Relaxed crystal structures

NaAlGe (P4/nmm), relaxed in PBE:
{"group": "P4/nmm", "origin": 2, "cell": {"a": 4.185, "c": 7.437}, "sites": [["Na", "2c", 0.25, 0.25, 0.3608], ["Al", "2a", 0.75, 0.25, 0], ["Ge", "2c", 0.25, 0.25, 0.7852]]}

NaMgSi (P4/nmm), relaxed in PBE:
{"group": "P4/nmm", "origin": 2, "cell": {"a": 4.313, "c": 7.618}, "sites": [["Na", "2c", 0.25, 0.25, 0.3664], ["Mg", "2a", 0.75, 0.25, 0], ["Si", "2c", 0.25, 0.25, 0.774]]}

Na2Pd (P4/nmm), relaxed in PBE:
{"group": "P4/nmm", "origin": 2, "cell": {"a": 4.291, "c": 7.915}, "sites": [["Na", "2c", 0.25, 0.25, 0.365], ["Na", "2a", 0.75, 0.25, 0], ["Pd", "2c", 0.25, 0.25, 0.7421]]}

Na2Pd (I4/mcm), no spin, relaxed in PBE:
{"group": "I4/mcm", "cell": {"a": 7.187, "c": 5.611}, "sites": [["Pd", "4a", 0, 0, 0.25], ["Na", "8h", 0.1761, 0.6761, 0]]}

NaLiSi (P4/nmm), relaxed in PBE:
{"group": "P4/nmm", "origin": 2, "cell": {"a": 3.574, "c": 10.553}, "sites": [["Na", "2c", 0.25, 0.25, 0.3726], ["Si", "2a", 0.75, 0.25, 0], ["Li", "2c", 0.25, 0.25, 0.8193]]}

Na2Ge (P4/nmm), relaxed in PBE:
{"group": "P4/nmm", "origin": 2, "cell": {"a": 4.188, "c": 8.957}, "sites": [["Na", "2c", 0.25, 0.25, 0.3851], ["Na", "2a", 0.75, 0.25, 0], ["Ge", "2c", 0.25, 0.25, 0.7423]]}

Na2Se (P4/nmm), no spin, relaxed in PBE:
{"group": "P4/nmm", "origin": 2, "cell": {"a": 4.483, "c": 7.507}, "sites": [["Na", "2c", 0.25, 0.25, 0.37], ["Na", "2a", 0.75, 0.25, 0], ["Se", "2c", 0.25, 0.25, 0.7547]]}

NaSiB (P4/nmm), relaxed in PBE:
{"group": "P4/nmm", "origin": 2, "cell": {"a": 3.097, "c": 10.719}, "sites": [["Na", "2c", 0.25, 0.25, 0.3525], ["B", "2a", 0.75, 0.25, 0], ["Si", "2c", 0.25, 0.25, 0.8661]]}
